Relaxed structures: Au3Tc on amorphous ZrO2

The learned potential PET-MAD made the oxide and the electrode by melting and quenching. DFT then relaxed the atoms toward forces of 0.1 eV/Å.

A periodic stack of oxide and electrode (Au56O84Tc18Zr42), relaxed in r2SCAN:
200
Lattice="10.5 0 0 0 10.5 0 0 0 26.8712" pbc="T T T"
Zr 2.049 2.611 0.068
Zr 2.192 8.229 0.053
O 0.664 9.456 0.084
Zr 9.812 0.473 0.202
Zr 7.458 2.959 0.449
O 3.382 4.161 0.611
Zr 9.866 5.586 0.589
O 1.074 6.655 0.854
O 3.74 6.667 0.904
O 3.29 1.23 1.007
O 5.79 9.685 0.964
O 0.846 4.053 1.157
O 6.358 7.167 1.376
O 0.747 1.485 1.525
O 5.996 1.779 1.481
O 6.014 4.435 1.484
O 8.465 9.259 1.547
O 3.107 9.158 1.597
O 8.589 1.489 1.734
O 8.705 4.224 1.73
Zr 2.376 5.364 1.95
O 9.256 6.66 2.294
Zr 4.687 8.023 2.296
Zr 7.056 0.09 2.429
Zr 2.306 0.355 2.587
Zr 7.354 5.909 2.713
Zr 10.181 2.759 2.824
Zr 5.359 3.154 3.075
O 3.584 4.366 3.286
O 0.813 9.318 3.283
O 2.958 6.971 3.429
Zr 9.472 8.376 3.37
O 3.836 1.767 3.509
O 5.53 6.669 3.65
O 5.721 9.313 3.586
O 0.711 4.375 3.679
O 6.922 4.26 3.902
O 6.331 1.44 4.023
O 1.342 1.701 3.956
O 8.314 9.948 4.043
O 3.259 9.816 4.113
O 7.874 7.311 4.288
O 9.382 1.95 4.49
O 0.253 7.186 4.829
Zr 1.948 8.386 4.89
Zr 4.605 0.496 5.011
Zr 2.706 3.137 4.966
Zr 4.135 5.836 4.967
O 4.819 3.794 5.261
Zr 6.282 8.099 5.31
Zr 7.843 0.902 5.545
Zr 0.249 5.194 5.519
O 2.377 5.189 5.646
O 8.852 4.788 5.668
O 4.079 7.797 5.816
Zr 0.523 1.172 5.86
O 3.243 1.522 6.042
Zr 6.956 4.311 6.012
O 1.329 9.835 6.018
O 6.21 10.112 6.004
O 0.96 3.139 6.129
O 5.944 6.162 6.101
O 7.088 2.44 6.516
O 9.366 0.468 6.702
Tc 4.929 6.965 7.726
Au 0.217 5.677 8.447
Au 7.129 8.452 8.382
Au 7.88 5.883 8.617
Au 2.342 7.818 8.639
Au 5.551 4.325 8.715
Au 2.93 5.156 8.677
Au 10.046 8.316 8.664
Au 4.574 9.526 8.819
Au 1.926 0.092 8.889
Au 5.909 1.488 8.931
Au 9.692 0.597 8.951
Au 3.389 2.439 8.992
Au 8.339 3.187 8.998
Au 0.702 3 9.092
Au 7.503 10.291 10.393
Au 9.548 4.967 10.874
Au 8.501 7.634 11.024
Au 6.296 5.674 11.115
Au 3.582 6.507 11.143
Au 0.846 7.096 11.248
Au 2.931 9.361 11.231
Au 10.298 9.73 11.345
Au 9.216 1.935 11.4
Au 6.421 2.731 11.356
Au 1.456 1.445 11.5
Au 2.803 3.846 11.457
Au 5.693 8.409 11.453
Au 4.146 1.357 12.035
Au 6.617 0.202 13.009
Au 0.215 3.715 13.049
Au 7.923 4.304 13.05
Tc 4.941 4.313 13.136
Tc 7.312 7.124 13.42
Au 2.147 5.746 13.499
Tc 9.754 6.379 13.522
Au 1.31 8.848 13.536
Tc 4.952 6.675 13.652
Au 4.192 9.506 13.7
Au 8.944 9.26 13.85
Au 8.83 1.728 14.104
Au 1.036 1.26 14.234
Tc 6.173 2.51 14.362
Au 3.536 2.288 14.641
Tc 6.442 8.76 15.115
Tc 6.526 5.258 15.158
Tc 0.307 7.035 15.416
Au 1.288 3.913 15.543
Tc 9.14 4.75 15.534
Au 2.984 7.614 15.494
Au 3.874 4.833 15.668
Au 2.902 10.424 15.935
Tc 5.566 0.71 15.988
Tc 8.399 6.96 15.999
Au 0.1 9.761 16.001
Tc 7.812 0.286 16.164
Tc 7.445 2.984 16.307
Tc 5.473 7.119 16.418
Au 10.083 1.994 16.766
Au 0.57 5.431 17.743
Tc 7.162 5.547 17.673
Au 5.189 3.631 17.863
Au 6.69 9.052 18.044
Au 2.306 3.193 18.093
Au 1.258 8.191 18.085
Tc 6.972 1.456 18.205
Au 3.245 5.999 18.181
Au 3.916 8.78 18.205
Au 1.449 0.54 18.271
Au 4.178 1.094 18.308
Au 9.235 10.152 18.416
Au 9.155 7.268 18.509
Au 8.904 3.724 18.571
Tc 5.773 6.575 19.047
O 7.076 1.437 20.232
O 5.176 5.299 20.59
O 10.013 7.176 20.581
O 1.433 4.533 20.652
O 6.773 7.213 20.72
O 3.091 1.013 20.935
O 8.609 4.221 20.94
O 5.102 10.159 20.903
O 10.184 1.992 21.009
O 1.202 9.537 21.038
Zr 1.613 2.384 21.053
Zr 6.81 9.163 21.078
Zr 3.174 9.346 21.09
Zr 3.28 5.429 21.174
Zr 5.111 1.702 21.44
Zr 10.225 5.381 21.478
O 3.419 7.405 21.482
O 3.521 3.324 21.68
Zr 6.991 5.341 21.662
Zr 8.329 2.164 21.8
O 6.412 3.323 21.971
Zr 10.422 8.542 22.089
O 8.569 9.402 22.089
O 6.823 0.846 22.649
O 8.651 6.191 22.719
O 0.739 6.784 22.791
O 6.052 8.682 22.929
O 0.343 4.169 23.068
O 3.34 9.645 23.146
O 1.662 1.806 23.192
O 2.952 5.212 23.225
O 4.791 2.046 23.446
O 9.23 1.148 23.553
O 6.362 5.419 23.557
O 8.311 3.461 23.716
Zr 3.168 3.212 23.82
O 0.527 9.378 23.898
Zr 7.762 10.107 23.967
Zr 6.294 3.345 24.171
Zr 4.637 8.47 24.334
Zr 1.943 0.081 24.393
Zr 10.155 2.766 24.428
Zr 1.368 5.781 24.362
Zr 8.038 6.099 24.659
O 7.994 8.129 24.685
O 4.579 4.203 25.093
O 1.638 3.792 25.238
O 2.607 7.185 25.179
O 5.898 9.832 25.22
O 9.998 5.421 25.352
O 3.319 1.747 25.452
O 0.725 1.295 25.707
O 5.618 7.142 25.681
O 6.313 1.988 25.807
O 3.391 9.633 25.751
O 7.038 4.549 25.946
O 8.299 10.278 26.002
O 9.175 2.562 26.299
Zr 4.851 0.71 26.527
Zr 5.061 5.361 26.672
O 8.354 6.739 26.726
Zr 7.241 8.461 26.689

A periodic stack of oxide and electrode (Au56O84Tc18Zr42), relaxed in r2SCAN:
200
Lattice="10.5 0 0 0 10.5 0 0 0 27.5859" pbc="T T T"
Zr 6.757 8.312 0.124
Zr 8.1 1.708 0.373
Zr 4.166 10.401 0.357
Zr 3.835 3.293 0.588
O 0.494 5.211 0.742
O 7.201 10.355 0.79
O 7.492 3.654 0.964
O 6.007 6.529 1.061
O 1.967 2.6 1.17
Zr 9.993 6.791 1.17
O 9.877 2.637 1.34
O 4.995 8.823 1.293
O 2.397 10.303 1.444
O 4.779 1.551 1.629
O 8.218 8.144 1.632
O 2.418 7.466 1.765
O 4.114 4.749 1.946
O 10.473 10.461 1.915
Zr 4.298 7.111 2.274
O 7.886 1.524 2.547
O 8.863 5.572 2.504
Zr 8.508 9.9 2.509
Zr 0.956 1.828 2.713
Zr 8.398 3.579 2.85
Zr 1.686 8.894 3.023
O 10.419 7.675 3.094
Zr 5.841 1.219 3.499
O 6.281 3.312 3.746
O 3.671 8.631 3.666
O 6.761 9.921 3.659
O 2.616 2.847 3.812
O 10.193 3.007 3.866
Zr 4.128 4.351 3.944
O 1.498 0.328 4.048
O 5.313 6.223 3.985
O 2.758 5.774 4.221
Zr 9.114 6.539 4.282
O 9.324 10.004 4.428
O 4.273 0.714 4.705
O 8.344 4.541 4.764
O 7.743 7.654 5.207
O 1.541 8.49 5.244
O 6.884 1.344 5.455
O 10.492 5.868 5.543
Zr 3.705 9.34 5.572
Zr 2.822 2.06 5.678
O 4.495 3.301 5.696
Zr 7.564 9.928 5.651
Zr 10.237 3.665 5.85
Zr 5.822 6.942 5.777
Zr 6.861 3.445 5.897
Zr 0.425 10.28 5.867
Zr 2.013 6.216 5.959
O 0.666 1.825 6.056
O 3.815 7.28 6.246
O 5.702 9.061 6.165
O 1.816 4.168 6.262
O 2.542 0.153 6.566
O 6.287 5.25 6.598
O 8.605 3.152 6.855
O 9.154 10.073 6.894
Au 0.924 8.936 8.534
Au 10.479 6.393 8.694
Au 8.648 8.966 8.835
Au 2.732 3.831 8.895
Au 2.699 6.586 9.022
Au 2.665 1.135 9.202
Au 5.228 2.457 9.176
Au 7.73 6.401 9.234
Au 0.019 3.713 9.332
Au 5.219 5.242 9.347
Au 7.676 3.683 9.504
Au 10.47 0.931 9.624
Au 7.665 0.907 9.75
Au 5.161 10.23 9.749
Au 2.695 9.177 10.502
Au 4.621 7.282 11.135
Au 7.273 8.676 11.132
Au 10.278 8.944 11.203
Au 9.748 5.951 11.29
Au 3.337 4.537 11.484
Au 9.327 2.595 11.593
Au 3.883 1.85 11.668
Au 1.835 6.809 11.806
Tc 6.968 5.911 11.874
Au 6.358 3.2 12.088
Tc 6.279 0.422 12.359
Au 1.667 0.402 12.497
Tc 4.416 9.676 12.604
Tc 8.436 4.609 13.383
Au 8.7 9.81 13.449
Tc 5.152 5.296 13.458
Tc 8.499 7.151 13.496
Tc 6.02 7.653 13.477
Au 0.594 8.307 13.805
Au 0.388 2.712 13.851
Au 0.381 5.546 13.858
Au 8.124 1.863 13.975
Au 2.734 4.337 14.131
Au 3.34 7.475 14.105
Au 4.617 2.268 14.242
Tc 3.365 10.263 14.713
Tc 6.113 10.379 14.695
Tc 6.656 4.061 14.945
Au 0.616 0.194 15.096
Tc 8.236 6.025 15.558
Tc 5.738 6.367 15.647
Tc 7.322 8.443 15.711
Au 2.241 2.192 15.918
Au 9.164 3.368 16.144
Au 8.681 0.279 16.275
Tc 4.732 8.754 16.261
Tc 6.535 1.95 16.378
Au 3.022 6.024 16.402
Au 9.87 8.197 16.387
Au 2.016 8.614 16.442
Au 0.319 5.587 16.553
Tc 4.537 0.727 16.691
Au 4.408 3.753 16.775
Au 6.962 4.474 17.82
Au 0.214 1.677 17.912
Au 6.637 9.921 18.135
Au 7.458 7.195 18.18
Au 4.743 6.876 18.343
Au 2.065 4.228 18.415
Au 2.781 1.588 18.746
Au 8.099 1.842 18.676
Tc 1.739 6.939 18.715
Au 5.414 2.234 18.938
Au 9.76 4.213 18.884
Tc 10.112 6.929 18.919
Au 4.075 9.542 18.869
Au 9.233 9.6 18.91
Au 1.378 9.713 18.961
Au 6.435 5.757 20.217
O 2.427 6.76 20.598
O 5.198 3.409 20.989
O 9.975 6.697 20.959
O 8.63 2.254 21.105
O 4.126 9.219 21.129
O 1.673 3.346 21.342
Zr 1.022 5.32 21.257
O 7.854 8.669 21.464
Zr 8.194 0.048 21.635
O 10.285 0.286 21.828
O 6.365 0.972 21.784
Zr 6.971 3.236 21.924
Zr 3.694 7.447 22.016
Zr 10.456 2.446 22.093
Zr 3.719 3.751 22.391
O 4.889 5.841 22.424
Zr 8.582 7.05 22.443
Zr 4.566 0.212 22.464
O 3.348 1.749 22.571
O 10.198 4.418 22.629
O 7.586 5.094 22.729
O 2.359 5.377 22.886
O 2.175 8.19 23.091
Zr 0.803 9.734 23.244
O 9.946 8.276 23.401
O 5.632 3.45 23.516
O 8.64 2.537 23.611
O 6.929 7.607 23.649
O 4.73 8.831 23.59
O 8.128 10.433 23.766
O 0.614 1.582 23.873
O 2.682 10.327 24.084
Zr 6.045 5.923 24.241
O 5.393 0.74 24.294
O 3.292 3.482 24.458
Zr 9.127 4.315 24.544
O 9.056 6.318 24.468
Zr 6.51 9.414 24.687
Zr 2.553 1.633 24.946
O 4.014 6.534 24.877
Zr 9.291 1.088 25.127
Zr 2.315 5.335 25.088
Zr 3.193 8.456 25.066
O 0.136 9.838 25.215
O 7.161 4.415 25.347
Zr 5.722 2.546 25.36
O 0.496 4.519 25.377
O 1.511 7.229 25.439
Zr 9.793 7.84 25.571
O 8.013 8.833 26.004
O 7.24 1.478 26.051
O 6.262 6.782 26.112
O 9.313 2.946 26.245
O 1.253 1.583 26.437
O 5.291 9.342 26.35
O 4.069 1.645 26.52
O 2.683 9.642 26.643
O 5.316 3.898 26.913
O 2.59 4.265 26.857
O 9.472 0.518 27.101
O 8.682 6.394 27.2
Zr 0.592 3.525 27.342
Zr 6.912 5.243 27.35
O 0.09 8.339 27.493
Zr 0.838 10.223 27.504

A periodic stack of oxide and electrode (Au56O84Tc18Zr42), relaxed in r2SCAN:
200
Lattice="10.5 0 0 0 10.5 0 0 0 27.3997" pbc="T T T"
Zr 8.285 9.169 0.02
O 4.639 10.112 0.01
O 8.881 4.299 0.096
Zr 3.752 8.346 0.058
Zr 1.87 5.474 0.244
Zr 7.888 2.418 0.35
O 0.717 0.67 0.502
Zr 2.1 2.215 0.696
O 4.774 6.463 0.702
O 6.039 1.536 0.813
O 8.556 0.539 0.901
O 6.539 4.151 1.035
O 2.262 7.283 1.14
O 8.11 6.6 1.258
O 6.696 8.959 1.263
O 2.536 4.075 1.7
O 0.321 5.798 1.698
Zr 4.881 3.281 1.825
O 3.516 1.169 1.871
O 9.494 8.897 1.882
Zr 9.043 4.949 2.19
O 4.196 8.715 2.195
Zr 5.368 10.486 2.154
Zr 10.04 0.507 2.263
O 8.847 2.7 2.277
O 1.088 1.949 2.634
Zr 4.287 6.725 2.818
Zr 0.709 7.621 2.832
Zr 7.706 8.097 2.853
O 1.167 9.687 2.967
O 6.298 6.696 3.107
O 5.589 2.033 3.215
O 4.557 4.648 3.275
O 6.97 10.042 3.444
Zr 2.454 0.698 3.621
O 2.324 6.377 3.554
O 9.362 6.922 3.616
Zr 1.867 4.188 3.837
O 10.352 4.183 3.818
O 7.703 4.529 3.903
O 9.465 0.762 4.262
O 3.053 2.61 4.311
O 4.243 10.446 4.278
Zr 8.793 2.833 4.462
O 4.529 6.905 4.914
Zr 6.566 5.861 5.036
O 0.79 7.667 5.048
O 7.543 8.089 4.964
Zr 5.062 2.712 5.096
O 7.121 1.845 5.359
Zr 7.397 10.287 5.386
O 1.862 0.384 5.599
O 2.16 4.89 5.68
Zr 2.643 6.821 5.663
Zr 9.341 7.484 5.735
O 5.619 4.4 5.956
O 9.977 2.515 6.061
Zr 0.043 0.673 6.232
O 8.215 5.96 6.245
O 9.211 9.578 6.24
Zr 3.996 10.178 6.287
O 5.915 9.777 6.52
O 4.336 1.674 6.625
O 3.015 8.499 6.714
Au 3.882 5.228 8.136
Au 3.632 2.468 8.742
Au 0.825 1.838 8.843
Au 6.277 3.476 8.79
Au 9.058 3.907 8.801
Au 10.061 6.885 8.838
Au 8.591 1.092 8.936
Au 1.262 4.632 8.863
Au 7.343 6.129 8.987
Au 2.323 7.405 9.016
Au 0.242 9.597 9.04
Au 7.901 8.83 9.076
Au 5.131 8.15 9.17
Au 3.027 10.231 9.197
Au 5.867 0.463 9.483
Au 5.048 5.574 10.523
Tc 7.482 2.403 11.141
Au 2.421 2.908 11.159
Au 10.23 3.69 11.272
Tc 5.26 2.855 11.392
Au 2.292 5.864 11.408
Au 0.402 0.945 11.469
Tc 7.472 4.612 11.512
Au 8.427 7.233 11.46
Au 1.783 8.852 11.452
Au 8.348 10.156 11.457
Au 4.119 0.251 11.715
Au 4.564 7.975 11.943
Au 10.493 5.899 13.04
Tc 4.453 5.375 13.14
Au 6.46 0.948 13.276
Au 10.12 8.612 13.257
Tc 6.119 3.715 13.536
Au 6.997 8.764 13.469
Au 3.657 2.353 13.595
Tc 0.984 2.916 13.639
Au 8.84 3.516 13.649
Au 1.716 0.112 13.779
Au 9.372 0.788 13.784
Tc 2.34 7.62 13.866
Tc 2.294 4.816 13.999
Au 7.572 6.112 13.954
Tc 4.27 9.711 14.245
Tc 4.996 7.291 14.603
Au 5.371 1.874 15.737
Tc 4.68 4.647 15.683
Tc 1.433 8.243 15.719
Au 9.902 6.169 15.812
Au 9.044 8.836 15.821
Au 10.262 3.355 16.035
Au 2.505 2.833 16.115
Au 7.477 3.819 16.055
Au 6.186 9.47 16.12
Au 0.496 0.549 16.195
Au 8.144 1.042 16.167
Tc 3.239 10.267 16.157
Tc 2.251 5.789 16.32
Tc 6.133 6.165 16.533
Tc 3.814 7.824 16.625
Au 6.356 0.959 18.296
Tc 3.202 4.732 18.282
Au 8.16 5.78 18.349
Au 3.726 1.684 18.422
Au 5.775 3.78 18.364
Au 0.393 5.118 18.398
Au 10.082 7.936 18.42
Au 7.325 8.434 18.406
Au 9.449 0.218 18.544
Au 8.799 3.043 18.463
Tc 4.913 6.481 18.549
Au 1.012 2.336 18.554
Au 1.719 10.069 18.663
Au 2.245 7.324 18.826
Au 4.526 9.332 18.769
O 5.394 6.408 20.527
O 7.954 10.357 20.535
O 7.722 2.896 20.636
O 3.067 4.513 20.553
Zr 6.695 1.251 21.173
Zr 4.926 4.455 21.227
O 1.45 6.915 21.161
O 4.929 2.442 21.487
O 0.408 2.988 21.541
O 7.769 7.907 21.461
Zr 1.334 4.931 21.598
Zr 5.619 8.161 21.582
O 0.447 10.009 21.588
O 5.334 10.191 21.793
O 9.711 5.282 21.878
Zr 8.999 9.572 22.045
Zr 8.925 3.382 22.104
Zr 1.733 8.484 22.329
O 9.116 1.298 22.541
O 7.13 4.744 22.467
O 3.778 7.796 22.461
Zr 0.895 1.294 22.734
Zr 8.264 6.433 22.769
O 2.583 10.384 22.829
Zr 4.238 1.086 23.075
O 2.61 2.361 23.074
O 9.964 7.938 23.053
O 6.632 1.771 23.216
O 4.7 4.94 23.201
O 2.131 5.078 23.382
O 6.248 7.445 23.429
O 7.782 9.761 23.653
O 8.433 3.364 24.166
Zr 6.259 3.762 24.241
Zr 3.702 6.516 24.174
O 1.841 7.6 24.16
O 0.026 0.318 24.342
O 0.552 3.09 24.331
Zr 8.256 1.178 24.584
O 4.479 2.659 24.646
O 9.095 5.95 24.594
O 4.944 0.02 24.695
Zr 2.485 3.465 24.891
Zr 6.249 8.901 24.917
Zr 0.003 7.388 25.026
O 6.374 5.134 25.607
O 4.549 7.77 25.576
Zr 9.82 4.074 25.665
O 6.741 2.366 25.845
O 3.056 5.334 25.82
O 2.516 1.389 26.004
O 7.343 10.358 26.031
Zr 1.039 10.47 26.074
O 9.279 2.045 26.213
O 9.949 8.901 26.209
O 0.423 5.905 26.279
O 7.238 7.741 26.284
Zr 4.958 1.365 26.367
O 2.155 8.941 26.421
O 1.21 3.586 26.797
O 3.976 2.921 27.334
Zr 6.601 5.982 27.383

A periodic stack of oxide and electrode (Au56O84Tc18Zr42), relaxed in r2SCAN:
200
Lattice="10.5 0 0 0 10.5 0 0 0 27.6683" pbc="T T T"
O 4.089 2.328 0.052
Zr 6.593 5.468 0.332
Zr 8.478 8.744 0.311
Zr 3.195 7.166 0.447
O 4.425 8.813 0.514
O 2.161 0.248 0.635
Zr 9.471 3.808 0.612
O 8.088 2.091 0.705
O 0.731 2.479 0.906
Zr 5.988 2.121 1.082
O 0.429 5.012 1.104
O 6.985 7.48 1.111
O 1.464 8.027 1.058
O 10.054 10.218 1.142
O 4.754 6.08 1.166
O 9.469 7.6 1.637
O 4.888 0.563 1.712
O 5.917 4.052 1.788
O 8.135 5.085 1.816
O 7.519 9.886 1.815
O 2.838 3.791 1.933
Zr 5.593 9.194 2.226
Zr 1.467 9.685 2.252
Zr 0.624 6.483 2.408
Zr 8.873 0.917 2.528
O 2.781 6.616 2.621
O 9.414 2.979 2.736
Zr 4.181 4.968 2.827
O 6.965 1.821 3.031
Zr 7.947 7.024 3.026
Zr 1.211 2.843 3.057
O 3.316 9.351 3.18
O 0.431 0.714 3.312
Zr 7.436 3.804 3.402
O 5.903 7.7 3.547
O 2.8 1.845 3.756
O 1.271 4.712 3.842
O 9.734 6.302 3.816
O 0.918 8.304 3.807
O 5.243 3.689 4.042
O 5.763 10.255 4.146
O 7.266 5.56 4.362
O 8.729 0.637 4.535
Zr 2.942 7.508 4.622
O 8.248 8.275 4.59
Zr 3.707 0.362 4.714
O 3.911 5.712 4.78
Zr 6.838 1.201 5.227
O 0.375 2.689 5.234
Zr 0.183 0.639 5.449
O 7.625 3.171 5.385
Zr 10.081 7.649 5.456
Zr 6.285 8.528 5.542
O 2.027 10.479 5.646
O 4.209 8.659 5.658
O 4.84 1.713 5.826
Zr 0.821 4.624 5.815
O 1.465 6.725 5.794
Zr 4.368 3.777 5.859
O 9.554 5.706 6.322
O 10.096 9.419 6.333
Zr 7.537 5.162 6.386
O 6.882 10.198 6.531
O 2.521 3.987 6.561
O 6.818 6.977 6.641
O 5.748 4.407 7.05
Au 9.49 9.939 8.844
Au 8.813 2.246 8.905
Au 6.622 0.123 8.953
Au 1.018 1.529 9.026
Au 3.796 0.833 9.098
Au 3.103 3.646 9.087
Au 0.397 4.369 9.09
Au 2.417 6.523 9.111
Au 4.55 8.572 9.075
Au 1.756 9.282 9.11
Au 5.87 2.869 9.192
Au 8.213 5.054 9.194
Au 5.147 5.788 9.198
Au 10.197 7.218 9.206
Au 7.423 7.895 9.222
Au 8.716 0.402 11.286
Au 7.66 3.242 11.316
Tc 5.863 1.04 11.391
Au 6.91 6.106 11.408
Au 3.529 2.604 11.582
Au 0.715 2.812 11.643
Au 2.231 5.129 11.62
Au 4.222 7.137 11.556
Au 3.692 9.853 11.614
Au 0.973 0.038 11.686
Au 9.729 5.324 11.719
Au 1.421 7.764 11.805
Au 6.484 8.877 11.974
Au 9.198 8.123 12.077
Tc 7.026 0.846 13.348
Au 5.765 3.294 13.294
Au 9.186 2.569 13.443
Au 4.138 1.047 13.732
Au 5.36 5.94 13.715
Au 8.071 6.184 13.884
Au 9.643 10.265 13.908
Tc 3.086 4.034 14.037
Tc 0.634 4.417 14.004
Tc 4.49 8.656 14.042
Au 1.819 9.354 14.139
Tc 2.709 6.54 14.162
Tc 0.252 6.669 14.225
Au 1.36 1.635 14.484
Tc 6.311 10.097 15.278
Tc 7.253 2.454 15.424
Au 8.641 8.382 15.659
Tc 6.854 4.725 15.816
Tc 4.593 2.85 15.854
Tc 9.775 3.402 15.9
Au 6.103 7.486 15.941
Tc 4.328 5.203 16.076
Tc 3.357 7.791 16.121
Tc 1.937 3.78 16.239
Tc 9.289 5.556 16.217
Au 3.588 10.489 16.152
Au 8.938 0.595 16.445
Tc 1.512 6.081 16.462
Au 0.729 8.927 16.576
Tc 6.034 1.058 17.054
Au 0.54 1.958 17.982
Au 3.442 1.974 18.137
Au 8.149 2.756 18.221
Au 5.555 3.831 18.282
Au 4.915 6.82 18.382
Au 9.857 7.306 18.402
Au 0.005 4.623 18.545
Au 7.654 5.561 18.548
Au 7.288 8.318 18.627
Au 2.876 4.675 18.666
Au 4.767 9.701 18.732
Au 2.17 7.381 18.759
Au 2.033 10.209 18.754
Au 9.77 10.075 18.871
Au 7.126 0.459 19.411
O 3.896 8.989 21.038
O 0.165 4.265 21.078
O 7.462 5.068 21.065
O 1.615 7.269 21.113
O 10.075 9.585 21.205
O 2.634 2.228 21.284
O 3.717 5.344 21.426
Zr 3.007 0.298 21.462
Zr 2.126 4.053 21.511
O 5.546 7.243 21.598
O 7.361 10.465 21.878
O 8.238 2.434 22.044
Zr 9.002 4.406 22.111
Zr 3.385 7.259 22.102
Zr 5.781 9.174 22.098
Zr 5.866 5.356 22.194
O 4.84 0.586 22.346
Zr 0.192 7.982 22.329
Zr 9.364 0.501 22.447
O 5.366 3.484 22.768
O 1.912 9.903 22.818
Zr 6.486 1.799 22.871
O 9.555 6.417 22.971
O 0.229 1.754 23.226
O 1.879 4.255 23.5
O 4.244 8.595 23.536
O 1.805 7.371 23.729
O 9.812 9.327 23.673
O 6.742 8.495 23.836
O 7.048 5.352 23.911
O 4.359 6.014 23.936
O 9.239 3.943 24.105
O 7.99 0.743 24.25
Zr 0.522 3.099 24.624
Zr 2.44 9.199 24.674
O 6.296 2.421 24.782
Zr 8.266 9.261 24.961
Zr 5.528 4.314 25.074
Zr 2.533 5.717 25.088
Zr 9.136 5.809 25.11
Zr 5.309 7.979 25.317
O 0.527 5.184 25.48
O 3.622 4.045 25.621
O 4.119 9.929 25.627
O 1.132 10.018 25.87
O 3.211 7.564 25.955
O 9.152 7.701 25.992
O 1.665 2.228 26.124
Zr 7.654 1.77 26.167
O 5.751 6.154 26.234
O 9.658 2.526 26.376
O 6.806 8.777 26.407
O 8.858 10.458 26.602
O 6.42 3.625 26.928
O 8.511 5.124 26.911
Zr 0.356 0.812 27.147
O 6.127 0.86 27.093
O 2.498 5.504 27.218
Zr 4.04 0.27 27.446
Zr 2.502 3.481 27.565
